Relaxed crystal structures

KPd3In2 (P6/mmm), relaxed in r2SCAN:
{"group": "P6/mmm", "cell": {"a": 5.923, "c": 4.211}, "sites": [["K", "1a", 0, 0, 0], ["Pd", "3g", 0.5, 0, 0.5], ["In", "2c", "1/3", "2/3", 0]]}

K2Pd3As (R-3m), relaxed in r2SCAN:
{"group": "R-3m", "cell": {"a": 5.774, "c": 12.279}, "sites": [["K", "6c", 0, 0, 0.3781], ["Pd", "9d", 0.5, 0, 0.5], ["As", "3a", 0, 0, 0]]}

K2Pd3Sb (R-3m), relaxed in r2SCAN:
{"group": "R-3m", "cell": {"a": 5.918, "c": 12.801}, "sites": [["K", "6c", 0, 0, 0.3788], ["Pd", "9d", 0.5, 0, 0.5], ["Sb", "3a", 0, 0, 0]]}

Cs2Pd3Bi (R-3m), relaxed in r2SCAN:
{"group": "R-3m", "cell": {"a": 6.366, "c": 13.44}, "sites": [["Cs", "6c", 0, 0, 0.372], ["Pd", "9d", 0.5, 0, 0.5], ["Bi", "3a", 0, 0, 0]]}

K2Pd3As (P63/mmc), relaxed in r2SCAN:
{"group": "P6_3/mmc", "cell": {"a": 5.733, "c": 8.541}, "sites": [["K", "4f", "1/3", "2/3", 0.0697], ["Pd", "6h", 0.8381, 0.6762, 0.25], ["As", "2a", 0, 0, 0]]}

K2Pd3Ga (P63/mmc), relaxed in r2SCAN:
{"group": "P6_3/mmc", "cell": {"a": 5.797, "c": 8.375}, "sites": [["K", "4f", "1/3", "2/3", 0.0712], ["Pd", "6h", 0.8372, 0.6744, 0.25], ["Ga", "2a", 0, 0, 0]]}

K2Pd3Ge (R-3m), relaxed in r2SCAN:
{"group": "R-3m", "cell": {"a": 5.787, "c": 12.278}, "sites": [["K", "6c", 0, 0, 0.3784], ["Pd", "9d", 0.5, 0, 0.5], ["Ge", "3a", 0, 0, 0]]}

Rb2Pd3Sb (R-3m), relaxed in r2SCAN:
{"group": "R-3m", "cell": {"a": 6.086, "c": 12.945}, "sites": [["Rb", "6c", 0, 0, 0.3767], ["Pd", "9d", 0.5, 0, 0.5], ["Sb", "3a", 0, 0, 0]]}

Ba2Pd3Ge (R-3m), relaxed in r2SCAN:
{"group": "R-3m", "cell": {"a": 5.905, "c": 13.154}, "sites": [["Ba", "6c", 0, 0, 0.3737], ["Pd", "9d", 0.5, 0, 0.5], ["Ge", "3a", 0, 0, 0]]}
